Relaxed structures: R-3m Ge4As2Te7(0001) on P3121 Te(10-10)

7 cells of Ge4As2Te7(0001) on 4 of Te(10-10), with [10-10] along [1-21-3]; the film is strained by +4.1% and −1.8% in the plane and −0.3% along its normal. The learned potential PET-MAD placed the film on the substrate, for up to three pairs of terminations. DFT then relaxed up to 6 Å on each side of the interface, with the rest of the substrate held and the rest of the film rigid, and the same atoms of each slab alone.

The interface (14 As, 28 Ge and 121 Te atoms), relaxed in r2SCAN+rVV10:
163
Lattice="4.4666 5.9503 0 -13.3997 5.9503 0 0 0 60.48" pbc="T T F"
Te -10.651 5.838 7.608
Te -6.185 5.838 7.608
Te -1.718 5.838 7.608
Te 2.749 5.838 7.608
Te -3.398 1.902 8.521
Te 1.069 1.902 8.521
Te -7.864 7.852 8.521
Te -3.398 7.852 8.521
Te -6.116 3.876 9.633
Te -1.65 3.876 9.633
Te 2.817 3.876 9.633
Te -6.116 9.826 9.633
Te -12.827 5.936 11.529
Te -8.361 5.936 11.529
Te -3.894 5.936 11.529
Te 0.573 5.936 11.529
Te -1.185 1.983 12.542
Te -10.118 7.934 12.542
Te -5.651 7.934 12.542
Te -1.185 7.934 12.542
Te -8.341 3.967 13.568
Te -3.874 3.967 13.568
Te 0.592 3.967 13.568
Te -8.341 9.917 13.568
Te -10.574 5.95 15.384
Te -6.107 5.95 15.384
Te -1.641 5.95 15.384
Te 2.826 5.95 15.384
Te -3.418 1.983 16.41
Te 1.048 1.983 16.41
Te -7.885 7.934 16.41
Te -3.418 7.934 16.41
Te -6.107 3.967 17.436
Te -1.641 3.967 17.436
Te 2.826 3.967 17.436
Te -6.107 9.917 17.436
Te -12.807 5.95 19.252
Te -8.341 5.95 19.252
Te -3.874 5.95 19.252
Te 0.592 5.95 19.252
Te -1.185 1.983 20.278
Te -10.118 7.934 20.278
Te -5.651 7.934 20.278
Te -1.185 7.934 20.278
Te -8.341 3.967 21.304
Te -3.874 3.967 21.304
Te 0.592 3.967 21.304
Te -8.341 9.917 21.304
Te -10.574 5.95 23.12
Te -6.107 5.95 23.12
Te -1.641 5.95 23.12
Te 2.826 5.95 23.12
Te -3.418 1.983 24.146
Te 1.048 1.983 24.146
Te -7.885 7.934 24.146
Te -3.418 7.934 24.146
Te -6.102 3.99 25.151
Te -1.643 3.991 25.163
Te 2.82 3.984 25.154
Te -6.11 9.936 25.165
Te -3.874 6.047 26.945
Te -12.868 5.979 26.983
Te -8.359 5.973 27.046
Te 0.576 6.026 27.034
Te -1.275 2.01 28.002
Te -10.249 7.918 27.998
Te -5.721 7.95 28.036
Te -1.225 8.011 28.094
Te 0.554 3.962 28.936
Te -8.487 4.009 29.04
Te -3.998 4.14 28.993
Te -8.588 9.983 28.988
Te -1.349 0.846 32.204
Te -0.725 5.19 32.2
Te -7.714 5.979 32.216
Te -3.875 7.664 32.202
Te -10.931 8.509 32.191
Te -7.041 10.231 32.218
Te -4.588 3.304 32.325
As 1.476 4.56 33.712
As -12.546 6.258 33.746
As -8.727 7.964 33.742
As -4.866 9.653 33.747
As -2.336 2.789 33.789
As -5.539 5.402 33.779
As -1.698 7.122 33.782
Te 0.223 2.898 35.627
Te -9.989 6.303 35.622
Te 0.849 7.122 35.649
Te -6.16 7.993 35.622
Te -9.354 10.549 35.626
Te -6.804 3.756 35.657
Te -2.984 5.431 35.667
Ge -1.326 0.737 37.295
Ge -4.517 3.287 37.295
Ge -0.688 4.988 37.295
Ge -7.707 5.838 37.295
Ge -3.878 7.538 37.295
Ge -10.897 8.388 37.295
Ge -7.069 10.088 37.295
Te -2.028 3.233 39.114
Te -9.046 4.083 39.114
Te 1.801 4.934 39.114
Te -5.218 5.784 39.114
Te -12.237 6.634 39.114
Te -1.389 7.484 39.114
Te -8.408 8.334 39.114
Ge 0.187 2.736 40.766
Ge -6.832 3.586 40.766
Ge -3.003 5.286 40.766
Ge -10.022 6.136 40.766
Ge 0.825 6.986 40.766
Ge -6.194 7.836 40.766
Ge -9.384 10.386 40.766
Te -1.137 1.007 42.552
Te -4.328 3.557 42.552
Te -0.499 5.257 42.552
Te -7.518 6.107 42.552
Te -3.69 7.808 42.552
Te -10.709 8.658 42.552
Te -6.88 10.358 42.552
Ge -2.124 3.006 44.297
Ge 1.705 4.706 44.297
Ge -5.314 5.556 44.297
Ge -12.333 6.406 44.297
Ge -1.486 7.256 44.297
Ge -8.505 8.106 44.297
Ge -4.676 9.806 44.297
Te 0.358 2.965 46.033
Te -6.661 3.815 46.033
Te -2.833 5.515 46.033
Te -9.851 6.365 46.033
Te 0.996 7.215 46.033
Te -6.023 8.066 46.033
Te -9.213 10.616 46.033
Ge -1.292 0.743 47.832
Ge -4.483 3.293 47.832
Ge -0.654 4.993 47.832
Ge -7.673 5.843 47.832
Ge -3.845 7.543 47.832
Ge -10.864 8.393 47.832
Ge -7.035 10.093 47.832
Te -1.961 3.227 49.505
Te -8.979 4.077 49.505
Te 1.868 4.927 49.505
Te -5.151 5.777 49.505
Te -12.17 6.627 49.505
Te -1.322 7.477 49.505
Te -8.341 8.327 49.505
As 0.317 2.765 51.328
As -6.702 3.615 51.328
As -2.873 5.315 51.328
As -9.892 6.165 51.328
As 0.956 7.015 51.328
As -6.063 7.865 51.328
As -9.254 10.415 51.328
Te -1.037 0.977 52.849
Te -4.228 3.527 52.849
Te -0.399 5.227 52.849
Te -7.418 6.077 52.849
Te -3.59 7.777 52.849
Te -10.609 8.627 52.849
Te -6.78 10.327 52.849

The strained slab of R-3m Ge4As2Te7(0001) alone (14 As, 28 Ge and 49 Te atoms), relaxed in r2SCAN+rVV10:
91
Lattice="4.4666 5.9503 0 -13.3997 5.9503 0 0 0 34.56" pbc="T T F"
Te -1.336 0.87 6.969
Te -4.525 3.42 6.967
Te -0.697 5.12 6.965
Te -7.715 5.97 6.968
Te -3.886 7.67 6.967
Te -10.907 8.52 6.968
Te -7.078 10.22 6.971
As -2.325 2.866 8.49
As 1.502 4.565 8.488
As -5.515 5.415 8.489
As -12.534 6.266 8.49
As -1.686 7.115 8.489
As -8.706 7.964 8.489
As -4.876 9.664 8.489
Te 0.234 2.905 10.373
Te -6.785 3.755 10.372
Te -2.956 5.455 10.373
Te -9.975 6.305 10.373
Te 0.873 7.155 10.372
Te -6.147 8.005 10.372
Te -9.337 10.555 10.372
Ge -1.306 0.75 12.027
Ge -4.496 3.301 12.027
Ge -0.668 5.001 12.027
Ge -7.687 5.851 12.027
Ge -3.858 7.551 12.027
Ge -10.877 8.401 12.027
Ge -7.049 10.101 12.027
Te -2.007 3.247 13.846
Te -9.026 4.097 13.846
Te 1.821 4.947 13.846
Te -5.198 5.797 13.846
Te -12.217 6.647 13.846
Te -1.369 7.497 13.846
Te -8.388 8.347 13.846
Ge 0.207 2.749 15.498
Ge -6.812 3.599 15.498
Ge -2.983 5.299 15.498
Ge -10.002 6.149 15.498
Ge 0.845 6.999 15.498
Ge -6.174 7.849 15.498
Ge -9.364 10.399 15.498
Te -1.117 1.02 17.285
Te -4.308 3.571 17.285
Te -0.479 5.271 17.285
Te -7.498 6.121 17.285
Te -3.67 7.821 17.285
Te -10.689 8.671 17.285
Te -6.86 10.371 17.285
Ge -2.104 3.019 19.029
Ge 1.725 4.719 19.029
Ge -5.294 5.569 19.029
Ge -12.313 6.419 19.029
Ge -1.466 7.269 19.029
Ge -8.485 8.119 19.029
Ge -4.656 9.82 19.029
Te 0.378 2.978 20.765
Te -6.641 3.828 20.765
Te -2.812 5.529 20.765
Te -9.831 6.379 20.765
Te 1.016 7.229 20.765
Te -6.003 8.079 20.765
Te -9.193 10.629 20.765
Ge -1.272 0.756 22.564
Ge -4.463 3.306 22.564
Ge -0.634 5.006 22.564
Ge -7.653 5.856 22.564
Ge -3.825 7.556 22.564
Ge -10.844 8.406 22.564
Ge -7.015 10.106 22.564
Te -1.94 3.24 24.237
Te -8.959 4.09 24.237
Te 1.888 4.94 24.237
Te -5.131 5.79 24.237
Te -12.15 6.64 24.237
Te -1.302 7.49 24.237
Te -8.321 8.341 24.237
As 0.338 2.778 26.06
As -6.681 3.628 26.06
As -2.853 5.328 26.06
As -9.872 6.178 26.06
As 0.976 7.028 26.06
As -6.043 7.879 26.06
As -9.234 10.429 26.06
Te -1.017 0.99 27.581
Te -4.208 3.54 27.581
Te -0.379 5.24 27.581
Te -7.398 6.09 27.581
Te -3.57 7.79 27.581
Te -10.588 8.64 27.581
Te -6.76 10.34 27.581
